Relaxed crystal structures

Mg3CuGa3 (C2/m), relaxed in r2SCAN:
{"group": "C2/m", "cell": {"a": 9.688, "b": 4.141, "c": 13.389, "beta": 108.23}, "sites": [["Mg", "4i", 0.0284, 0, 0.3831], ["Mg", "4i", 0.1032, 0, 0.9196], ["Mg", "4i", 0.2378, 0, 0.2313], ["Cu", "4i", 0.2602, 0, 0.6098], ["Ga", "4i", 0.3596, 0, 0.4559], ["Ga", "4i", 0.386, 0, 0.9225], ["Ga", "4i", 0.4745, 0, 0.7638]]}

LiCa3Ga3 (C2/m), relaxed in r2SCAN:
{"group": "C2/m", "cell": {"a": 10.659, "b": 4.623, "c": 15.004, "beta": 110.02}, "sites": [["Li", "4i", 0.1687, 0, 0.4098], ["Ca", "4i", 0.159, 0, 0.6242], ["Ca", "4i", 0.3202, 0, 0.9266], ["Ca", "4i", 0.4765, 0, 0.2254], ["Ga", "4i", 0.0212, 0, 0.9209], ["Ga", "4i", 0.1803, 0, 0.2282], ["Ga", "4i", 0.4263, 0, 0.5471]]}

LiCa3Ga3 (C2/m), relaxed in PBEsol:
{"group": "C2/m", "cell": {"a": 10.61, "b": 4.568, "c": 14.882, "beta": 110.52}, "sites": [["Li", "4i", 0.1687, 0, 0.41], ["Ca", "4i", 0.1569, 0, 0.6241], ["Ca", "4i", 0.3194, 0, 0.9262], ["Ca", "4i", 0.4764, 0, 0.2251], ["Ga", "4i", 0.0225, 0, 0.9215], ["Ga", "4i", 0.1825, 0, 0.23], ["Ga", "4i", 0.4248, 0, 0.5474]]}

Y3Ga3Si (Imm2), relaxed in r2SCAN:
{"group": "Imm2", "cell": {"a": 4.044, "b": 4.23, "c": 18.057}, "sites": [["Y", "2a", 0, 0, 0], ["Y", "2a", 0, 0, 0.3692], ["Y", "2b", 0, 0.5, 0.6819], ["Ga", "2a", 0, 0, 0.5396], ["Ga", "2a", 0, 0, 0.8285], ["Ga", "2b", 0, 0.5, 0.25], ["Si", "2b", 0, 0.5, 0.1181]]}

Ba3CaGa3 (P63/mmc), relaxed in r2SCAN:
{"group": "P6_3/mmc", "cell": {"a": 5.784, "c": 16.352}, "sites": [["Ba", "2b", 0, 0, 0.25], ["Ba", "4f", "1/3", "2/3", 0.611], ["Ca", "2a", 0, 0, 0], ["Ga", "2c", "1/3", "2/3", 0.25], ["Ga", "4f", "1/3", "2/3", 0.0978]]}

Ba3CaGe3 (Cmcm), relaxed in r2SCAN:
{"group": "Cmcm", "cell": {"a": 4.948, "b": 11.991, "c": 15.856}, "sites": [["Ba", "8f", 0, 0.7079, 0.1121], ["Ba", "4c", 0, -0.0182, 0.25], ["Ca", "4a", 0, 0, 0], ["Ge", "8f", 0, 0.4046, 0.1047], ["Ge", "4c", 0, 0.2867, 0.25]]}

Ba3Ga3Si (Imm2), relaxed in r2SCAN:
{"group": "Imm2", "cell": {"a": 4.354, "b": 5.026, "c": 20.439}, "sites": [["Ba", "2a", 0, 0, 0], ["Ba", "2a", 0, 0, 0.3603], ["Ba", "2b", 0, 0.5, 0.6768], ["Ga", "2a", 0, 0, 0.5511], ["Ga", "2a", 0, 0, 0.8061], ["Ga", "2b", 0, 0.5, 0.2403], ["Si", "2b", 0, 0.5, 0.1185]]}

LiMg3Ga3 (Cmcm), relaxed in r2SCAN:
{"group": "Cmcm", "cell": {"a": 4.283, "b": 9.666, "c": 12.952}, "sites": [["Li", "4a", 0, 0, 0], ["Mg", "4c", 0, 0.0259, 0.25], ["Mg", "8f", 0, 0.2914, 0.1054], ["Ga", "4c", 0, 0.7438, 0.25], ["Ga", "8f", 0, 0.4162, 0.5951]]}

LiMg3Ga3 (C2/m), relaxed in r2SCAN:
{"group": "C2/m", "cell": {"a": 9.641, "b": 4.397, "c": 12.736, "beta": 100.94}, "sites": [["Mg", "4i", 0.0514, 0, 0.3956], ["Mg", "4i", 0.1102, 0, 0.919], ["Mg", "4i", 0.2065, 0, 0.2065], ["Li", "4i", 0.2656, 0, 0.5991], ["Ga", "4i", 0.3843, 0, 0.4193], ["Ga", "4i", 0.3974, 0, 0.9223], ["Ga", "4i", 0.4999, 0, 0.7525]]}

Ba3Ga3As (Imm2), relaxed in r2SCAN:
{"group": "Imm2", "cell": {"a": 4.408, "b": 5.064, "c": 19.794}, "sites": [["Ba", "2a", 0, 0, 0], ["Ba", "2a", 0, 0, 0.3642], ["Ba", "2b", 0, 0.5, 0.6757], ["As", "2a", 0, 0, 0.5429], ["Ga", "2a", 0, 0, 0.8106], ["Ga", "2b", 0, 0.5, 0.2463], ["Ga", "2b", 0, 0.5, 0.1201]]}
